Relaxed structures from a DFT study of the reaction SiH2Cl2(g) → SiH2Cl* + Cl* (dissociative adsorption) at two top atoms that surface each other across a trough (bare Si and bare Si) on otherwise H-covered Si(110)

They can include metastable forms and reference structures, such as a clean host or a free molecule. Learned potentials proposed many of the starting structures, and made any amorphous part.

A slab (Cl2H24Si61), relaxed in r2SCAN+rVV10 with the first 24 atoms held:
87
Lattice="11.5311 0 0 0 10.8716 0 0 0 27.5" pbc="T T F"
H 0 0.499 6
H 3.844 0.499 6
H 7.687 0.499 6
H 1.922 3.578 6
H 5.766 3.578 6
H 9.609 3.578 6
H 0 5.934 6
H 3.844 5.934 6
H 7.687 5.934 6
H 1.922 9.014 6
H 5.766 9.014 6
H 9.609 9.014 6
Si 0 1.359 7.217
Si 3.844 1.359 7.217
Si 7.687 1.359 7.217
Si 1.922 2.718 7.217
Si 5.766 2.718 7.217
Si 9.609 2.718 7.217
Si 0 6.795 7.217
Si 3.844 6.795 7.217
Si 7.687 6.795 7.217
Si 1.922 8.154 7.217
Si 5.766 8.154 7.217
Si 9.609 8.154 7.217
Si 3.844 0.001 9.135
Si 7.686 0.001 9.133
Si 1.924 4.077 9.128
Si 5.765 4.078 9.126
Si 9.608 4.079 9.129
Si 0.001 5.434 9.129
Si 3.845 5.434 9.125
Si 7.685 5.435 9.128
Si 1.923 9.512 9.133
Si 5.765 9.512 9.135
Si 9.608 9.514 9.128
Si 0.001 10.87 9.128
Si 0.002 1.363 11.041
Si 1.925 2.718 11.046
Si 5.766 2.721 11.046
Si 9.61 2.72 11.048
Si 3.844 6.792 11.045
Si 7.685 6.795 11.046
Si 11.53 6.793 11.047
Si 9.607 8.15 11.041
Si 3.846 1.358 11.06
Si 7.687 1.364 11.052
Si 1.922 8.149 11.051
Si 5.763 8.155 11.06
Si 7.691 0.005 12.972
Si 1.916 4.074 12.966
Si 5.769 4.084 12.971
Si 9.61 4.075 12.97
Si -0.001 5.438 12.97
Si 3.841 5.428 12.97
Si 7.693 5.439 12.966
Si 1.919 9.508 12.971
Si 5.769 9.516 12.986
Si 9.612 9.515 12.953
Si 3.84 10.869 12.986
Si 11.529 10.87 12.954
Si 5.759 2.678 14.829
Si 3.85 6.839 14.822
Si 3.829 1.379 14.903
Si 7.685 1.372 14.894
Si 11.516 1.351 14.867
Si 1.893 2.704 14.872
Si 9.608 2.711 14.884
Si 0.001 6.802 14.884
Si 7.716 6.808 14.873
Si 1.923 8.142 14.894
Si 5.782 8.135 14.903
Si 9.624 8.162 14.867
H 3.844 0.511 16.118
H 7.674 0.496 16.104
H 11.523 0.476 16.079
H 1.838 3.583 16.078
H 9.626 3.583 16.097
H 7.772 5.929 16.078
H 11.515 5.93 16.097
H 1.936 9.018 16.104
H 5.765 9.003 16.119
H 9.618 9.037 16.079
H 3.656 4.294 17.088
H 5.922 5.258 17.067
Si 4.784 4.805 17.88
Cl 4.123 6.392 18.989
Cl 5.433 3.301 19.105

A slab (Cl2H24Si61), relaxed in r2SCAN+rVV10 with the first 24 atoms held:
87
Lattice="11.5311 0 0 0 10.8716 0 0 0 27.5" pbc="T T F"
H 0 0.499 6
H 3.844 0.499 6
H 7.687 0.499 6
H 1.922 3.578 6
H 5.766 3.578 6
H 9.609 3.578 6
H 0 5.934 6
H 3.844 5.934 6
H 7.687 5.934 6
H 1.922 9.014 6
H 5.766 9.014 6
H 9.609 9.014 6
Si 0 1.359 7.217
Si 3.844 1.359 7.217
Si 7.687 1.359 7.217
Si 1.922 2.718 7.217
Si 5.766 2.718 7.217
Si 9.609 2.718 7.217
Si 0 6.795 7.217
Si 3.844 6.795 7.217
Si 7.687 6.795 7.217
Si 1.922 8.154 7.217
Si 5.766 8.154 7.217
Si 9.609 8.154 7.217
Si 3.844 0 9.134
Si 7.686 -0.001 9.132
Si 1.923 4.077 9.13
Si 5.765 4.079 9.124
Si 9.608 4.08 9.128
Si 0.001 5.434 9.129
Si 3.843 5.435 9.124
Si 7.686 5.437 9.13
Si 1.922 9.512 9.133
Si 5.765 9.512 9.135
Si 9.609 9.514 9.13
Si 0 10.87 9.13
Si 7.688 1.363 11.05
Si 11.529 1.361 11.046
Si 1.921 2.717 11.05
Si 5.764 2.719 11.042
Si 9.609 2.721 11.045
Si -0.001 6.792 11.048
Si 3.842 6.792 11.044
Si 7.686 6.797 11.05
Si 9.61 8.152 11.046
Si 3.844 1.358 11.057
Si 1.921 8.149 11.051
Si 5.763 8.155 11.059
Si 7.693 0 12.967
Si 11.528 0.002 12.965
Si 1.918 4.073 12.97
Si 5.766 4.089 12.96
Si 9.609 4.078 12.966
Si 0 5.437 12.97
Si 3.838 5.432 12.967
Si 7.69 5.44 12.97
Si 1.914 9.508 12.97
Si 5.769 9.515 12.983
Si 9.612 9.508 12.967
Si 3.839 10.864 12.978
Si 5.763 2.67 14.803
Si 3.84 6.827 14.829
Si 0 1.365 14.878
Si 3.835 1.372 14.892
Si 7.695 1.374 14.883
Si 1.916 2.717 14.888
Si 9.616 2.716 14.879
Si 7.688 6.798 14.887
Si 11.527 6.799 14.885
Si 1.918 8.139 14.887
Si 5.763 8.135 14.895
Si 9.607 8.144 14.881
H 3.859 0.505 16.109
H 7.675 0.509 16.102
H 11.526 0.49 16.09
H 1.913 3.595 16.097
H 9.626 3.594 16.088
H 7.696 5.914 16.094
H 11.52 5.921 16.094
H 1.93 9.014 16.098
H 5.751 9.006 16.109
H 9.609 9.023 16.09
H 7.431 3.656 17.564
Cl 4.806 4.783 17.955
H 5.653 2.031 18.06
Si 6.222 3.359 18.352
Cl 6.716 3.43 20.333
